Relaxed structures: Fm-3m Pb(100) on P21/c As2S3(010)

12 cells of Pb(100) on 3 of As2S3(010), with [051] along [201]; the film is strained by +2.4% and −3.2% in the plane and +0.9% along its normal. The learned potential PET-MAD placed the film on the substrate, for up to three pairs of terminations. DFT then relaxed up to 6 Å on each side of the interface, with the rest of the substrate held and the rest of the film rigid, and the same atoms of each slab alone.

The interface (As48Pb60S72), relaxed in r2SCAN+rVV10:
180
Lattice="-4.3462 11.4716 0 -12.7733 0 0 0 0 43.2" pbc="T T F"
S -12.666 9.723 6.698
S -8.408 9.723 6.698
S -4.15 9.723 6.698
S -12.615 4.653 6.793
S -8.357 4.653 6.793
S -4.099 4.653 6.793
As -15.433 11.314 7.374
As -11.175 11.314 7.374
As -6.918 11.314 7.374
As -11.111 3.079 7.474
As -6.853 3.079 7.474
As -2.595 3.079 7.474
S -14.562 7.175 7.698
S -10.304 7.175 7.698
S -6.046 7.175 7.698
S -12.396 1.438 8.42
S -8.138 1.438 8.42
S -3.88 1.438 8.42
As -13.261 5.612 8.735
As -9.003 5.612 8.735
As -4.746 5.612 8.735
As -13.281 8.818 8.676
As -9.024 8.818 8.676
As -4.766 8.818 8.676
S -14.801 10.385 9.323
S -10.543 10.385 9.323
S -6.286 10.385 9.323
S -10.49 4.006 9.448
S -6.232 4.006 9.448
S -1.974 4.006 9.448
S -15.007 7.484 11.505
S -10.749 7.484 11.505
S -6.491 7.484 11.505
S -10.694 1.14 11.685
S -6.436 1.14 11.685
S -2.178 1.14 11.685
As -12.223 5.888 12.236
As -7.965 5.888 12.236
As -3.707 5.888 12.236
As -12.203 2.692 12.359
As -7.945 2.692 12.359
As -3.688 2.692 12.359
S -13.105 10.07 12.503
S -8.847 10.07 12.503
S -4.589 10.07 12.503
S -10.932 4.334 13.338
S -6.674 4.334 13.338
S -2.416 4.334 13.338
As -14.376 8.428 13.482
As -10.119 8.428 13.482
As -5.861 8.428 13.482
As -10.05 0.152 13.606
As -5.792 0.152 13.606
As -1.534 0.152 13.606
S -12.867 6.875 14.156
S -8.609 6.875 14.156
S -4.351 6.875 14.156
S -12.834 1.748 14.336
S -8.576 1.748 14.336
S -4.318 1.748 14.336
S -12.802 9.724 16.31
S -8.544 9.724 16.31
S -4.286 9.724 16.31
S -12.768 4.596 16.49
S -8.511 4.596 16.49
S -4.253 4.596 16.49
As -15.585 11.32 17.04
As -11.328 11.32 17.04
As -7.07 11.32 17.04
As -11.259 3.043 17.164
As -7.001 3.043 17.164
As -2.743 3.043 17.164
S -14.703 7.137 17.308
S -10.446 7.137 17.308
S -6.188 7.137 17.308
S -12.53 1.402 18.143
S -8.273 1.402 18.143
S -4.015 1.402 18.143
As -13.432 8.779 18.287
As -9.174 8.779 18.287
As -4.916 8.779 18.287
As -13.412 5.584 18.41
As -9.154 5.584 18.41
As -4.897 5.584 18.41
S -14.941 10.332 18.961
S -10.684 10.332 18.961
S -6.426 10.332 18.961
S -10.628 3.988 19.14
S -6.371 3.988 19.14
S -2.113 3.988 19.14
S -15.257 7.479 21.159
S -10.981 7.468 21.178
S -6.769 7.46 21.21
S -10.92 1.082 21.293
S -2.433 1.094 21.272
S -6.679 1.075 21.362
As -12.44 5.866 21.805
As -3.942 5.884 21.835
As -12.423 2.653 21.865
As -3.918 2.673 21.863
As -8.215 5.855 21.869
As -8.175 2.652 21.952
S -13.315 10.033 22.296
S -9.076 10.025 22.344
S -4.848 10.02 22.29
S -11.179 4.288 22.903
S -2.65 4.304 22.884
S -6.919 4.296 22.957
As -14.636 8.395 23.197
As -10.401 8.385 23.25
As -6.135 8.386 23.247
As -10.317 0.148 23.293
As -1.818 0.165 23.27
As -6.02 0.173 23.353
S -13.149 6.782 23.816
S -13.063 1.747 23.898
S -4.511 1.793 23.935
S -8.908 6.784 23.881
S -4.593 6.82 23.855
S -8.833 1.747 23.985
Pb -3.958 4.891 26.543
Pb -4.764 9.708 26.476
Pb -12.556 10.65 26.507
Pb -3.246 0.066 26.609
Pb -13.914 3.149 26.621
Pb -8.883 4.05 26.551
Pb -11.736 5.8 26.579
Pb -6.81 6.84 26.623
Pb -14.689 7.888 26.644
Pb -9.718 8.851 26.576
Pb -11.073 1.03 26.688
Pb -6.142 2.156 26.674
Pb -4.377 7.334 28.92
Pb -12.171 8.279 28.918
Pb -0.792 0.635 28.95
Pb -8.604 1.587 28.951
Pb -3.641 2.544 28.984
Pb -14.288 5.464 29.031
Pb -9.318 6.407 28.963
Pb -7.199 9.222 28.963
Pb -15.034 10.194 29.006
Pb -10.101 11.167 28.991
Pb -11.434 3.513 29.052
Pb -6.481 4.489 29.096
Pb -3.24 0.169 31.545
Pb -11.054 1.125 31.545
Pb -6.094 2.081 31.545
Pb -13.907 3.037 31.545
Pb -8.947 3.993 31.545
Pb -3.987 4.949 31.545
Pb -11.8 5.905 31.545
Pb -6.84 6.861 31.545
Pb -14.653 7.817 31.545
Pb -9.694 8.773 31.545
Pb -4.734 9.729 31.545
Pb -12.547 10.685 31.545
Pb -0.762 0.648 34.126
Pb -8.575 1.604 34.126
Pb -3.615 2.56 34.126
Pb -11.429 3.516 34.126
Pb -6.469 4.472 34.126
Pb -14.282 5.428 34.126
Pb -9.322 6.384 34.126
Pb -4.362 7.34 34.126
Pb -12.175 8.296 34.126
Pb -7.215 9.252 34.126
Pb -15.028 10.208 34.126
Pb -10.068 11.164 34.126
Pb -3.238 0.169 36.516
Pb -11.051 1.125 36.516
Pb -6.091 2.081 36.516
Pb -13.904 3.037 36.516
Pb -8.944 3.993 36.516
Pb -3.984 4.949 36.516
Pb -11.798 5.905 36.516
Pb -6.838 6.861 36.516
Pb -14.651 7.817 36.516
Pb -9.691 8.773 36.516
Pb -4.731 9.729 36.516
Pb -12.544 10.685 36.516

The strained slab of Fm-3m Pb(100) alone (Pb60), relaxed in r2SCAN+rVV10:
60
Lattice="-4.3462 11.4716 0 -12.7733 0 0 0 0 23.04" pbc="T T F"
Pb -3.238 0.162 6.566
Pb -11.052 1.118 6.566
Pb -6.092 2.074 6.566
Pb -13.905 3.03 6.566
Pb -8.945 3.986 6.566
Pb -3.985 4.941 6.566
Pb -11.798 5.897 6.566
Pb -6.838 6.854 6.566
Pb -14.651 7.809 6.566
Pb -9.691 8.765 6.566
Pb -4.731 9.721 6.566
Pb -12.545 10.677 6.566
Pb -0.764 0.64 8.911
Pb -8.577 1.597 8.911
Pb -3.617 2.552 8.911
Pb -11.431 3.508 8.911
Pb -6.471 4.464 8.911
Pb -14.284 5.42 8.911
Pb -9.324 6.376 8.911
Pb -4.364 7.332 8.911
Pb -12.177 8.288 8.911
Pb -7.217 9.244 8.911
Pb -15.03 10.2 8.911
Pb -10.07 11.156 8.911
Pb -3.239 0.16 11.513
Pb -11.052 1.116 11.513
Pb -6.092 2.072 11.513
Pb -13.906 3.028 11.513
Pb -8.945 3.984 11.513
Pb -3.985 4.94 11.513
Pb -11.799 5.896 11.513
Pb -6.839 6.852 11.513
Pb -14.652 7.808 11.513
Pb -9.692 8.764 11.513
Pb -4.732 9.72 11.513
Pb -12.545 10.675 11.513
Pb -0.761 0.639 14.094
Pb -8.574 1.595 14.094
Pb -3.614 2.551 14.094
Pb -11.427 3.507 14.094
Pb -6.467 4.463 14.094
Pb -14.28 5.419 14.094
Pb -9.32 6.375 14.094
Pb -4.36 7.33 14.094
Pb -12.174 8.286 14.094
Pb -7.214 9.242 14.094
Pb -15.027 10.198 14.094
Pb -10.067 11.154 14.094
Pb -3.236 0.16 16.485
Pb -11.05 1.116 16.485
Pb -6.09 2.072 16.485
Pb -13.903 3.028 16.485
Pb -8.943 3.984 16.485
Pb -3.983 4.94 16.485
Pb -11.796 5.896 16.485
Pb -6.836 6.852 16.485
Pb -14.649 7.808 16.485
Pb -9.689 8.764 16.485
Pb -4.729 9.72 16.485
Pb -12.543 10.676 16.485
